Relaxed structures from a DFT study of these cases, among others:
- the reaction ZrBr2* + F* + HBr(g) → ZrBr3* + HF(g) at a top Zr atom (originally bonded to 6 F) on β-ZrF4(100)
- the reaction ZrBr3* + F* → Zr vacancy + ZrFBr3(g) at a top Zr atom (originally bonded to 6 F) on β-ZrF4(100)
- the reaction Zr* + 4 F* → Zr vacancy + ZrF4(g) at a top Zr atom (originally bonded to 6 F) on β-ZrF4(100)
- the reaction Zr* + 4 F* + 3 HBr(g) → Zr vacancy + ZrFBr3(g) + 3 HF(g) at a top Zr atom (originally bonded to 6 F) on β-ZrF4(100)
- the etch reaction ZrF4(s) + 3 HBr(g) → ZrFBr3(g) + 3 HF(g) of bulk ZrF4 (C2/c)
- the reaction ZrBr2* + F* + SiBr4(g) → ZrBr3* + SiFBr3(g) at a top Zr atom (originally bonded to 6 F) on β-ZrF4(100)
- the reaction Zr* + 4 F* + 3 SiBr4(g) → Zr vacancy + ZrFBr3(g) + 3 SiFBr3(g) at a top Zr atom (originally bonded to 6 F) on β-ZrF4(100)
- a top Zr atom (originally bonded to 6 F) carrying 2 Br (the surface has 2 F fewer) on β-ZrF4(100)

They can include metastable forms and reference structures, such as a clean host or a free molecule. Learned potentials proposed many of the starting structures, and made any amorphous part.

A slab (3 Br, 125 F and 32 Zr atoms), relaxed in r2SCAN+rVV10 with the first 54 atoms held:
160
Lattice="12.5928 0 0 3.1541 12.1914 0 0 0 32.5" pbc="T T F"
F 8.293 0.229 6.013
F 3.203 1.425 6
F 3.574 6.325 6.014
F 11.076 7.521 6
F 10.513 4.226 6.604
F 6.764 6.041 6.618
F 5.794 10.322 6.604
F 14.638 12.137 6.618
F 1.495 4.386 6.896
F 9.369 10.482 6.896
F 5.878 0.895 7.079
F 13.751 6.991 7.079
F 4.005 3.724 7.285
F 11.879 9.819 7.285
Zr 4.113 1.719 7.613
Zr 2.83 5.574 7.57
Zr 11.987 7.815 7.613
Zr 10.704 11.67 7.57
F 10.845 2.102 8.087
F 6.126 8.197 8.088
F 8.74 5.354 8.188
F 4.021 11.45 8.188
F 11.486 5.972 8.32
F 6.767 12.068 8.32
F 4.787 5.819 8.4
F 12.66 11.915 8.4
Zr 11.532 0.152 8.48
Zr 10.416 4.125 8.471
Zr 6.812 6.248 8.48
Zr 5.697 10.221 8.471
F 7.436 0.999 9.049
F 2.662 2.151 9
F 2.717 7.094 9.049
F 10.536 8.247 9.001
F 0.376 1.393 9.327
F 5.309 2.244 9.284
F 8.855 3.015 9.265
F 12.305 3.808 9.312
F 6.688 4.335 9.289
F 8.249 7.488 9.327
F 13.182 8.34 9.285
F 4.135 9.111 9.265
F 7.586 9.904 9.312
F 14.561 10.431 9.289
F 2.225 4.56 9.396
F 10.1 10.656 9.396
F 10.72 0.757 10.428
Zr 7.088 2.545 10.386
Zr 1.327 2.974 10.4
F 10.132 5.055 10.414
F 6.001 6.853 10.428
Zr 2.369 8.641 10.386
Zr 9.201 9.069 10.4
F 5.413 11.15 10.414
F 6.208 0.953 11.439
F 14.072 7.041 11.421
F 9.708 7.286 11.444
F 1.831 1.192 11.454
F 8.638 1.647 11.496
F 3.083 3.346 11.508
F 8.028 4.058 11.46
F 13.394 4.637 11.546
F 3.918 7.735 11.492
F 10.96 9.436 11.502
F 3.311 10.146 11.468
F 8.666 10.743 11.533
F 12.279 2.459 11.56
F 5.617 3.469 11.556
F 7.568 8.552 11.565
F 13.498 9.579 11.553
Zr 9.384 5.394 12.342
Zr 4.662 11.483 12.345
F 12.212 0.093 12.362
Zr 10.605 1.47 12.364
F 10.29 3.492 12.384
F 7.493 6.192 12.371
Zr 5.891 7.555 12.366
F 5.575 9.576 12.372
F 12.961 11.794 12.746
F 5.082 5.68 12.752
F 11.39 5.682 12.779
F 6.664 11.775 12.781
F 12.476 7.889 13.14
F 10.565 11.27 13.123
F 4.601 1.783 13.16
Zr 4.292 3.809 13.186
F 2.683 5.174 13.166
Zr 13.403 5.993 13.152
Zr 12.187 9.921 13.174
Zr 8.685 12.083 13.151
F 2.197 7.402 13.889
F 1.486 0.645 13.978
F 6.911 1.253 13.966
F 9.304 1.819 13.994
F 6.223 3.651 14.048
F 8.618 4.353 14.022
F 9.399 6.772 13.958
F 4.609 7.88 13.987
F 8.38 10.134 14.02
F 3.937 10.41 14.037
F 11.797 1.857 14.069
F 2.651 2.827 14.074
F 13.076 4.041 14.051
F 7.101 7.964 14.077
F 10.572 8.951 14.079
F 14.103 9.765 14.069
F 4.848 0.166 15.087
Zr 7.808 2.741 15.118
F 4.161 4.573 15.126
F 12.784 6.31 15.091
Zr 8.864 8.417 15.131
Zr 3.11 8.8 15.11
F 12.063 10.765 15.098
Zr 0.946 2.292 15.151
F 3.446 6.957 16.102
F 12.726 0.666 16.248
F 8.234 0.986 16.215
F 2.561 1.434 16.242
F 6.04 2.184 16.177
F 9.508 3.271 16.188
F 8.108 6.76 16.212
F 13.948 8.309 16.192
F 4.858 9.179 16.2
F 9.768 10.026 16.245
F 1.822 3.88 16.286
F 10.483 7.608 16.254
F 12.067 3.039 16.438
F 7.261 4.258 16.468
F 7.449 9.146 16.459
F 15.261 10.327 16.473
Zr 4.472 1.098 17.027
Zr 12.379 7.262 17.043
Zr 11.235 11.274 17.034
Zr 3.297 5.104 17.062
F 11.442 5.423 17.07
F 6.704 11.424 17.13
F 5.332 5.719 17.234
F 13.315 11.91 17.212
F 4.09 3.168 17.294
F 12.02 9.355 17.315
F 9.362 12.162 17.409
F 14.064 6.072 17.455
Zr 7.258 5.745 17.876
Zr 10.745 3.626 17.963
Zr 6.042 9.579 17.973
Zr 15.205 11.756 17.955
F 9.136 5.06 18.187
F 4.506 11.066 18.218
F 7.108 7.679 18.431
F 9.525 2.303 18.603
F 4.289 1.098 18.892
F 3.344 5.003 18.932
F 12.163 7.279 18.902
F 11.32 11.341 18.902
Br 4.224 8.156 19.121
Br 12.66 1.801 19.159
F 6.768 4.95 19.502
F 6.966 10.173 19.492
F 11.316 4.456 19.557
Br 14.323 10.655 19.978

A molecule (3 Br, 1 F and 1 Zr atoms), relaxed in r2SCAN+rVV10:
5
pbc="F F F"
Zr -0.016 -0.091 0.048
F -0.299 -1.732 0.916
Br -0.006 1.717 1.741
Br -1.843 0.279 -1.584
Br 2.165 -0.172 -1.122
